Relaxed structures from a DFT study of the fcc Cu(111) / 11 atomic planes of Ta-terminated rock-salt TaN(111) / fcc Cu(111) junction

They can include metastable forms and reference structures, such as a clean host or a free molecule. Learned potentials proposed many of the starting structures, and made any amorphous part.

The stack (Cu128N45Ta54), relaxed in r2SCAN under constraints:
227
Lattice="9.1866 0 0 -4.5933 7.9558 0 0 0 48" pbc="T T F"
Cu 5.257 0.147 6.5
Cu 2.784 0.759 6.5
Cu 0.311 1.371 6.5
Cu 7.024 1.983 6.5
Cu 4.551 2.595 6.5
Cu 2.077 3.207 6.5
Cu -0.396 3.819 6.5
Cu 6.317 4.431 6.5
Cu 3.844 5.043 6.5
Cu 1.371 5.655 6.5
Cu -1.103 6.267 6.5
Cu -3.576 6.879 6.5
Cu 3.137 7.491 6.5
Cu 1.371 0.351 8.553
Cu 8.084 0.963 8.553
Cu 5.611 1.575 8.553
Cu 3.137 2.187 8.553
Cu 0.664 2.799 8.553
Cu -1.809 3.411 8.553
Cu 4.904 4.023 8.553
Cu 2.431 4.635 8.553
Cu -0.043 5.247 8.553
Cu -2.516 5.859 8.553
Cu 4.197 6.471 8.553
Cu 1.724 7.083 8.553
Cu -0.749 7.695 8.553
Cu 6.646 0.545 10.589
Cu 4.153 1.155 10.598
Cu 1.709 1.759 10.592
Cu -0.742 2.384 10.587
Cu 5.96 2.98 10.592
Cu 3.482 3.599 10.568
Cu 1.032 4.239 10.599
Cu -1.449 4.821 10.621
Cu 5.262 5.399 10.594
Cu 2.776 6.055 10.596
Cu 0.294 6.67 10.624
Cu -2.176 7.255 10.62
Cu 4.542 7.861 10.587
Cu 0.268 1.276 12.614
Cu 7.079 1.971 12.613
Cu 4.543 2.613 12.621
Cu 2.1 3.146 12.62
Cu 3.788 5.002 12.617
Cu -3.633 6.728 12.645
Cu 3.076 7.527 12.629
Cu 5.155 0.221 12.655
Cu 2.675 0.699 12.702
Cu -0.279 3.813 12.652
Cu 6.369 4.339 12.696
Cu 1.38 5.718 12.706
Cu -1.117 6.235 12.706
Cu 5.824 1.905 14.665
Cu 3.317 2.088 14.715
Cu 0.87 2.352 14.668
Cu -1.383 3.285 14.709
Cu 4.81 4.157 14.717
Cu 2.273 4.428 14.72
Cu 3.707 6.424 14.671
Cu 1.52 7.443 14.719
Cu -3.556 7.902 14.717
Cu 0.044 5.332 14.805
Cu -2.479 5.634 14.802
Cu -0.975 7.658 14.807
Ta 8.052 0.898 16.342
Ta 4.943 0.9 16.856
Ta 1.967 0.959 16.879
Ta 3.461 3.545 16.892
Ta 0.416 3.59 16.862
Ta 6.45 3.553 16.87
Ta 1.967 6.138 16.885
Ta 5.012 6.153 16.868
Ta -1.134 6.196 17.049
N 0.246 1.712 17.899
N 6.643 1.705 17.915
N 3.469 7.27 17.888
N -1.177 4.237 18.121
N 0.578 7.147 18.099
N -2.805 7.214 18.102
N 3.478 1.819 18.217
N 1.954 4.389 18.207
N 4.957 4.394 18.217
Ta 0.323 5.326 19.277
Ta -2.623 5.381 19.282
Ta -1.094 7.891 19.285
Ta 0.255 0.066 19.393
Ta 6.634 0.099 19.399
Ta -1.113 2.506 19.413
Ta 1.778 2.578 19.383
Ta 5.134 2.561 19.423
Ta 3.465 5.48 19.35
N 3.449 3.551 20.436
N 2.026 0.828 20.567
N 6.54 3.672 20.583
N 1.841 6.129 20.583
N 4.948 0.798 20.748
N 0.366 3.611 20.724
N -1.13 6.187 20.734
N 5.046 6.189 20.722
N 8.052 0.862 20.944
Ta 0.564 1.745 21.99
Ta 3.421 1.917 21.972
Ta 6.453 1.928 21.982
Ta 2.062 4.345 22.001
Ta 4.871 4.308 21.966
Ta 3.346 6.915 22.024
Ta -2.704 7.257 22.031
Ta -1.251 4.317 22.057
Ta 0.569 6.984 22.072
N 3.544 0.022 23.147
N -2.757 5.371 23.116
N 0.38 5.174 23.241
N 6.617 0.16 23.258
N -1.084 2.495 23.253
N -4.341 7.947 23.275
N 4.957 2.623 23.459
N 1.933 2.655 23.48
N 3.514 5.27 23.476
Ta 1.954 0.686 24.541
Ta 6.635 3.634 24.507
Ta 1.822 6.278 24.5
Ta 5.003 0.701 24.573
Ta 0.22 3.518 24.615
Ta -1.182 6.18 24.577
Ta 5.162 6.253 24.609
Ta 8.079 0.879 24.746
Ta 3.457 3.55 24.823
N 3.469 1.669 25.813
N 6.419 1.848 25.758
N 1.8 4.492 25.784
N 0.582 1.802 25.871
N 5.123 4.415 25.919
N 3.454 6.896 25.853
N -1.117 4.448 26.045
N 0.369 6.969 26.01
N -2.585 7.025 26.116
Ta 0.298 0.047 27.111
Ta 6.591 0.047 27.145
Ta -1.141 2.491 27.132
Ta 3.442 5.143 27.141
Ta 5.013 2.544 27.239
Ta 2.058 2.731 27.15
Ta 3.583 0.116 27.284
Ta 0.531 5.217 27.302
Ta -2.637 5.186 27.372
N 1.903 0.881 28.381
N 0.364 3.391 28.446
N -1.059 6.2 28.412
N 4.974 6.194 28.387
N 2.049 6.272 28.462
N 8.023 0.883 28.607
N 6.572 3.309 28.596
N 3.595 3.444 28.614
N 5.22 0.89 28.666
Ta 1.98 4.39 29.6
Ta -1.108 4.415 29.733
Ta -2.607 7.037 29.698
Ta 3.51 1.637 29.753
Ta 0.474 1.709 29.77
Ta 5.07 4.437 29.756
Ta 0.445 6.998 29.76
Ta 3.585 7.046 29.791
Ta 6.612 1.752 30.156
Cu 1.863 2.908 31.81
Cu 3.341 4.939 31.822
Cu 0.833 5.25 31.834
Cu 4.569 0.279 31.947
Cu 2.119 0.523 31.884
Cu 4.458 2.686 31.883
Cu -0.602 3.147 31.905
Cu 6.394 4.139 31.932
Cu -1.397 6.148 31.868
Cu 5.245 6.407 31.889
Cu 2.221 7.291 31.929
Cu -0.391 0.712 31.962
Cu 2.794 1.898 33.906
Cu 1.987 4.323 33.92
Cu -0.518 4.848 33.909
Cu 3.689 6.223 33.922
Cu 7.57 0.627 34.02
Cu 5.198 1.327 34.002
Cu 0.31 2.38 33.971
Cu 6.984 3.032 33.981
Cu 4.501 3.826 33.974
Cu -2.925 5.553 33.988
Cu 1.145 6.747 33.987
Cu -1.232 7.408 33.987
Cu -3.674 7.946 33.987
Cu 6.203 0.219 36.037
Cu 3.753 0.841 36.023
Cu 1.311 1.445 36.018
Cu -1.183 2.059 36.028
Cu 5.515 2.697 36.029
Cu 3.044 3.298 35.997
Cu 0.573 3.891 35.993
Cu -1.91 4.503 36.019
Cu 4.793 5.158 36.022
Cu 2.321 5.736 36
Cu -0.167 6.318 36.023
Cu -2.613 6.957 36.043
Cu 4.099 7.578 36.028
Cu 2.325 0.416 38.064
Cu -0.148 1.028 38.064
Cu 6.565 1.64 38.064
Cu 4.092 2.252 38.064
Cu 1.618 2.864 38.064
Cu -0.855 3.476 38.064
Cu 5.858 4.088 38.064
Cu 3.385 4.7 38.064
Cu 0.912 5.312 38.064
Cu -1.562 5.924 38.064
Cu 5.152 6.536 38.064
Cu 2.678 7.148 38.064
Cu 0.205 7.759 38.064
Cu 0.912 0.008 40.117
Cu 7.625 0.62 40.117
Cu 5.152 1.232 40.117
Cu 2.678 1.844 40.117
Cu 0.205 2.456 40.117
Cu 6.918 3.068 40.117
Cu 4.445 3.68 40.117
Cu 1.972 4.292 40.117
Cu -0.502 4.904 40.117
Cu -2.975 5.516 40.117
Cu 3.738 6.128 40.117
Cu 1.265 6.74 40.117
Cu -1.208 7.352 40.117

The stack (Cu128N45Ta54), relaxed in r2SCAN under constraints:
227
Lattice="9.1866 0 0 -4.5933 7.9558 0 0 0 48" pbc="T T F"
Cu 5.3 0.204 6.5
Cu 2.827 0.816 6.5
Cu 0.353 1.428 6.5
Cu 7.067 2.04 6.5
Cu 4.593 2.652 6.5
Cu 2.12 3.264 6.5
Cu -0.353 3.876 6.5
Cu 6.36 4.488 6.5
Cu 3.887 5.1 6.5
Cu 1.413 5.712 6.5
Cu -1.06 6.324 6.5
Cu -3.533 6.936 6.5
Cu 3.18 7.548 6.5
Cu 1.413 0.408 8.553
Cu 8.127 1.02 8.553
Cu 5.653 1.632 8.553
Cu 3.18 2.244 8.553
Cu 0.707 2.856 8.553
Cu -1.767 3.468 8.553
Cu 4.947 4.08 8.553
Cu 2.473 4.692 8.553
Cu 0 5.304 8.553
Cu -2.473 5.916 8.553
Cu 4.24 6.528 8.553
Cu 1.767 7.14 8.553
Cu -0.707 7.752 8.553
Cu 9.16 0.002 10.563
Cu 6.685 0.615 10.606
Cu 4.26 1.221 10.581
Cu 1.78 1.846 10.569
Cu -0.726 2.461 10.582
Cu 6.002 3.055 10.59
Cu 3.544 3.681 10.616
Cu 1.063 4.278 10.642
Cu -1.407 4.873 10.619
Cu 5.289 5.48 10.577
Cu 2.817 6.118 10.638
Cu 0.35 6.716 10.642
Cu -2.112 7.316 10.572
Cu 2.871 0.781 12.543
Cu 0.365 1.477 12.532
Cu -3.594 6.916 12.521
Cu 5.237 0.17 12.732
Cu 7.058 2.077 12.661
Cu 4.624 2.615 12.666
Cu 2.228 3.27 12.681
Cu -0.31 3.827 12.738
Cu 6.32 4.464 12.651
Cu 3.893 5.15 12.729
Cu 1.409 5.697 12.739
Cu -1.103 6.225 12.697
Cu 3.101 7.639 12.654
Cu 1.417 0.389 14.363
Cu 8.348 1.39 14.717
Cu -2.944 5.899 14.713
Cu 4.019 6.885 14.733
Cu 5.849 1.548 14.791
Cu 3.414 1.842 14.772
Cu 1.154 2.802 14.794
Cu -1.85 3.638 14.781
Cu 4.796 3.919 14.778
Cu -0.944 7.372 14.831
Cu 2.568 4.803 14.866
Cu 0.057 5.105 14.868
Cu 1.578 7.13 14.852
Ta 1.374 0.37 16.834
Ta 7.478 0.372 16.928
Ta -0.206 3.042 16.935
Ta -1.654 5.647 16.932
Ta 4.464 5.643 16.925
Ta 4.51 0.456 17.029
Ta 5.978 3.031 16.953
Ta 2.98 3.103 17.018
Ta 1.423 5.714 17.118
N 2.814 1.231 18.144
N -0.146 1.255 18.166
N 1.312 3.833 18.189
N -1.71 3.919 18.24
N -3.211 6.578 18.167
N -0.248 6.587 18.204
N 6.159 1.357 18.309
N 4.609 4.002 18.313
N 3.134 6.672 18.279
Ta 4.444 2.127 19.363
Ta 2.911 4.817 19.374
Ta 1.417 7.429 19.374
Ta 1.347 2.112 19.535
Ta -0.166 4.795 19.531
Ta -1.739 7.453 19.535
Ta 7.689 2.249 19.638
Ta 6.141 4.923 19.646
Ta 4.635 7.572 19.602
N 4.536 0.425 20.724
N 7.476 0.359 20.687
N 5.931 3.018 20.666
N 3.005 3.074 20.718
N 1.471 5.731 20.737
N 4.393 5.688 20.684
N 1.659 0.547 21.015
N 0.141 3.207 20.984
N -1.394 5.856 20.978
Ta -0.102 1.31 21.985
Ta -1.628 3.947 21.986
Ta -3.156 6.596 21.99
Ta 6.068 1.351 22.156
Ta 3.242 1.46 22.224
Ta 4.544 3.988 22.151
Ta 1.716 4.101 22.213
Ta 2.997 6.638 22.157
Ta 0.18 6.756 22.218
N 1.47 2.198 23.235
N -0.066 4.856 23.232
N -1.592 7.507 23.231
N 7.755 2.301 23.448
N 6.219 4.943 23.427
N 4.68 7.592 23.419
N 3.306 5.039 23.649
N 1.77 7.695 23.644
N 4.829 2.395 23.653
Ta 4.594 0.48 24.659
Ta 1.759 0.596 24.728
Ta 3.055 3.135 24.676
Ta 0.247 3.262 24.716
Ta 1.525 5.789 24.669
Ta -1.308 5.916 24.728
Ta 7.955 0.615 24.873
Ta 6.398 3.308 24.883
Ta 4.891 5.938 24.873
N 6.198 1.399 25.855
N 4.633 4.051 25.902
N 3.12 6.677 25.881
N 1.771 4.159 26.144
N 3.308 1.502 26.171
N 0.33 1.586 26.183
N -1.163 4.194 26.182
N 0.238 6.802 26.174
N -2.716 6.876 26.221
Ta 6.288 4.968 27.245
Ta 7.781 2.33 27.315
Ta 4.997 2.451 27.324
Ta 3.397 5.1 27.343
Ta 4.715 7.666 27.262
Ta 1.918 7.785 27.313
Ta 1.789 2.447 27.506
Ta 0.314 5.018 27.514
Ta -1.223 7.729 27.519
N 1.661 0.599 28.592
N 3.447 3.288 28.618
N -1.352 5.832 28.607
N 4.962 5.983 28.638
N 1.856 6.061 28.628
N 5.006 0.719 28.664
N 0.106 3.161 28.677
N 7.937 0.72 28.762
N 6.502 3.322 28.751
Ta 3.338 1.506 29.84
Ta 1.813 4.184 29.758
Ta 0.237 6.833 29.827
Ta 3.378 6.826 29.841
Ta 4.885 4.213 29.853
Ta -2.732 6.872 29.894
Ta 0.335 1.511 30.066
Ta 6.368 1.578 30.088
Ta -1.158 4.229 30.08
Cu 3.329 5.019 31.945
Cu 4.698 0.294 31.997
Cu 2.162 0.642 32.019
Cu 4.173 2.693 31.995
Cu 1.416 3.009 32.021
Cu 0.94 5.554 31.974
Cu -1.439 6.233 32.034
Cu 5.008 6.805 32.023
Cu 2.528 7.777 32.04
Cu -1.217 2.361 32.088
Cu 6.172 4.32 32.054
Cu 2.69 2.149 34.023
Cu 4.456 4.04 34.048
Cu 1.949 4.566 34.048
Cu -0.526 5.156 34.04
Cu -2.994 5.862 34.05
Cu 1.187 7.036 34.03
Cu 0.844 0.328 34.057
Cu 7.591 0.95 34.13
Cu 5.164 1.569 34.051
Cu 0.186 2.741 34.116
Cu 6.919 3.366 34.141
Cu 3.645 6.457 34.054
Cu -1.244 7.675 34.075
Cu 6.176 0.513 36.121
Cu 3.721 1.141 36.113
Cu 1.26 1.749 36.118
Cu 5.468 2.977 36.129
Cu 3.014 3.589 36.104
Cu 0.538 4.203 36.125
Cu -1.947 4.825 36.122
Cu 4.766 5.434 36.111
Cu 2.289 6.029 36.11
Cu -0.182 6.636 36.111
Cu -2.651 7.268 36.12
Cu 4.068 7.862 36.129
Cu -1.227 2.362 36.158
Cu 4.771 0.115 38.165
Cu 2.298 0.727 38.165
Cu -0.175 1.339 38.165
Cu 6.538 1.951 38.165
Cu 4.065 2.563 38.165
Cu 1.591 3.175 38.165
Cu -0.882 3.787 38.165
Cu 5.831 4.399 38.165
Cu 3.358 5.011 38.165
Cu 0.885 5.623 38.165
Cu -1.589 6.235 38.165
Cu 5.125 6.847 38.165
Cu 2.651 7.459 38.165
Cu 0.885 0.319 40.218
Cu 7.598 0.931 40.218
Cu 5.125 1.543 40.218
Cu 2.651 2.155 40.218
Cu 0.178 2.767 40.218
Cu 6.891 3.379 40.218
Cu 4.418 3.991 40.218
Cu 1.945 4.603 40.218
Cu -0.529 5.215 40.218
Cu -3.002 5.827 40.218
Cu 3.711 6.439 40.218
Cu 1.238 7.051 40.218
Cu -1.235 7.663 40.218

One of the parted halves (Cu65N45Ta54), relaxed in r2SCAN with the first 26 atoms held:
164
Lattice="9.1866 0 0 -4.5933 7.9558 0 0 0 48" pbc="T T F"
Cu 5.3 0.204 6.5
Cu 2.827 0.816 6.5
Cu 0.353 1.428 6.5
Cu 7.067 2.04 6.5
Cu 4.593 2.652 6.5
Cu 2.12 3.264 6.5
Cu -0.353 3.876 6.5
Cu 6.36 4.488 6.5
Cu 3.887 5.1 6.5
Cu 1.413 5.712 6.5
Cu -1.06 6.324 6.5
Cu -3.533 6.936 6.5
Cu 3.18 7.548 6.5
Cu 1.413 0.408 8.553
Cu 8.127 1.02 8.553
Cu 5.653 1.632 8.553
Cu 3.18 2.244 8.553
Cu 0.707 2.856 8.553
Cu -1.767 3.468 8.553
Cu 4.947 4.08 8.553
Cu 2.473 4.692 8.553
Cu 0 5.304 8.553
Cu -2.473 5.916 8.553
Cu 4.24 6.528 8.553
Cu 1.767 7.14 8.553
Cu -0.707 7.752 8.553
Cu 6.682 0.611 10.604
Cu 4.256 1.217 10.582
Cu 1.779 1.842 10.568
Cu -0.728 2.457 10.581
Cu 5.999 3.051 10.589
Cu 3.543 3.678 10.613
Cu 1.06 4.276 10.64
Cu -1.41 4.869 10.62
Cu 5.288 5.475 10.575
Cu 2.815 6.114 10.635
Cu 0.347 6.713 10.643
Cu -2.114 7.313 10.573
Cu 4.565 7.953 10.562
Cu 2.864 0.774 12.547
Cu 0.365 1.47 12.529
Cu -3.599 6.904 12.518
Cu 5.233 0.166 12.73
Cu 7.054 2.071 12.657
Cu 4.616 2.609 12.665
Cu 2.222 3.266 12.676
Cu -0.311 3.819 12.737
Cu 6.315 4.455 12.651
Cu 3.888 5.141 12.724
Cu 1.406 5.695 12.736
Cu -1.108 6.216 12.699
Cu 3.099 7.633 12.65
Cu 1.404 0.371 14.364
Cu 8.343 1.387 14.709
Cu -2.94 5.89 14.713
Cu 4.015 6.872 14.728
Cu 5.845 1.549 14.787
Cu 3.408 1.83 14.774
Cu 1.155 2.789 14.789
Cu -1.843 3.636 14.777
Cu 4.796 3.912 14.777
Cu 1.58 7.131 14.846
Cu -0.942 7.367 14.827
Cu 2.567 4.794 14.861
Cu 0.064 5.101 14.866
Ta 1.4 0.374 16.835
Ta 7.49 0.372 16.923
Ta -0.192 3.042 16.932
Ta 5.991 3.031 16.948
Ta -1.64 5.649 16.932
Ta 4.477 5.642 16.923
Ta 4.522 0.454 17.026
Ta 2.992 3.102 17.015
Ta 1.436 5.715 17.113
N 2.831 1.236 18.155
N -0.132 1.254 18.159
N 1.325 3.836 18.189
N -1.698 3.918 18.236
N -3.199 6.577 18.166
N -0.233 6.587 18.207
N 6.174 1.356 18.303
N 4.624 4 18.309
N 3.149 6.673 18.273
Ta 4.464 2.126 19.359
Ta 2.928 4.817 19.368
Ta 1.434 7.427 19.371
Ta 1.353 2.115 19.535
Ta -0.155 4.793 19.529
Ta -1.73 7.451 19.534
Ta 7.703 2.248 19.634
Ta 6.155 4.919 19.645
Ta 4.648 7.574 19.598
N 4.545 0.424 20.713
N 7.489 0.36 20.689
N 5.944 3.015 20.672
N 3.016 3.073 20.711
N 1.485 5.726 20.729
N 4.406 5.689 20.677
N 1.67 0.547 21.011
N 0.151 3.207 20.982
N -1.381 5.858 20.973
Ta -0.089 1.309 21.987
Ta -1.616 3.956 21.985
Ta -3.144 6.594 21.99
Ta 6.069 1.342 22.154
Ta 3.255 1.452 22.217
Ta 4.546 3.991 22.151
Ta 1.728 4.1 22.211
Ta 3.006 6.634 22.156
Ta 0.192 6.758 22.207
N 1.481 2.202 23.23
N -0.051 4.852 23.222
N -1.581 7.5 23.226
N 7.761 2.298 23.43
N 6.234 4.946 23.435
N 4.694 7.596 23.425
N 4.849 2.399 23.646
N 3.321 5.045 23.646
N 1.788 7.702 23.64
Ta 4.61 0.487 24.661
Ta 1.792 0.613 24.721
Ta 3.076 3.143 24.665
Ta 0.26 3.266 24.724
Ta 1.544 5.797 24.662
Ta -1.267 5.916 24.723
Ta 7.958 0.636 24.881
Ta 6.427 3.289 24.881
Ta 4.894 5.942 24.885
N 6.19 1.389 25.862
N 4.662 4.042 25.879
N 3.128 6.693 25.869
N 3.313 1.508 26.167
N 0.389 1.58 26.203
N -1.14 4.232 26.202
N 1.782 4.16 26.166
N 0.249 6.813 26.172
N -2.673 6.886 26.201
Ta 7.812 2.335 27.241
Ta 6.285 4.988 27.234
Ta 4.75 7.639 27.239
Ta 4.986 2.452 27.327
Ta 3.445 5.113 27.331
Ta 1.921 7.768 27.321
Ta 1.857 2.439 27.544
Ta 0.334 5.08 27.544
Ta -1.206 7.745 27.543
N 1.668 0.56 28.611
N 0.132 3.205 28.61
N -1.38 5.866 28.611
N 5.039 0.719 28.665
N 8.006 0.678 28.676
N 6.476 3.334 28.675
N 3.514 3.376 28.659
N 1.97 6.041 28.664
N 4.949 5.983 28.673
Ta 3.373 1.544 29.801
Ta 1.845 4.194 29.796
Ta 0.308 6.844 29.809
Ta 0.353 1.564 29.929
Ta 6.466 1.562 29.945
Ta -1.18 4.217 29.93
Ta 4.94 4.216 29.947
Ta -2.709 6.866 29.927
Ta 3.407 6.863 29.945

One of the parted halves (Cu65), relaxed in r2SCAN with the first 26 atoms held:
65
Lattice="9.1866 0 0 -4.5933 7.9558 0 0 0 48" pbc="T T F"
Cu 2.204 0.318 38.313
Cu -0.269 0.93 38.313
Cu 6.444 1.542 38.313
Cu 3.971 2.154 38.313
Cu 1.498 2.766 38.313
Cu -0.976 3.378 38.313
Cu 5.738 3.99 38.313
Cu 3.264 4.602 38.313
Cu 0.791 5.214 38.313
Cu -1.682 5.826 38.313
Cu 5.031 6.438 38.313
Cu 2.558 7.05 38.313
Cu 0.084 7.662 38.313
Cu 7.504 0.522 40.366
Cu 5.031 1.134 40.366
Cu 2.558 1.746 40.366
Cu 0.084 2.358 40.366
Cu 6.798 2.97 40.366
Cu 4.324 3.582 40.366
Cu 1.851 4.194 40.366
Cu -0.622 4.806 40.366
Cu -3.096 5.418 40.366
Cu 3.618 6.03 40.366
Cu 1.144 6.642 40.366
Cu -1.329 7.254 40.366
Cu -3.802 7.866 40.366
Cu 2.21 0.31 32.196
Cu -0.262 0.921 32.196
Cu 6.451 1.533 32.196
Cu 3.977 2.145 32.196
Cu 1.504 2.757 32.197
Cu -0.969 3.369 32.196
Cu 5.743 3.981 32.196
Cu 3.271 4.593 32.196
Cu 0.797 5.205 32.196
Cu -1.677 5.817 32.196
Cu 5.037 6.429 32.196
Cu 2.563 7.041 32.196
Cu 0.09 7.653 32.196
Cu 7.51 0.515 34.224
Cu 5.037 1.125 34.224
Cu 2.563 1.739 34.225
Cu 0.09 2.35 34.224
Cu 6.803 2.962 34.223
Cu 4.33 3.574 34.223
Cu 1.857 4.186 34.224
Cu -0.618 4.798 34.223
Cu -3.091 5.41 34.223
Cu 3.623 6.023 34.224
Cu 1.149 6.633 34.224
Cu -1.324 7.247 34.223
Cu -3.796 7.858 34.224
Cu 6.093 0.11 36.269
Cu 3.62 0.722 36.269
Cu 1.147 1.335 36.269
Cu 7.86 1.947 36.269
Cu 5.387 2.557 36.269
Cu 2.914 3.17 36.269
Cu 0.44 3.783 36.268
Cu -2.034 4.394 36.269
Cu 4.68 5.006 36.268
Cu 2.207 5.618 36.269
Cu -0.267 6.23 36.269
Cu -2.74 6.842 36.268
Cu 3.973 7.454 36.269
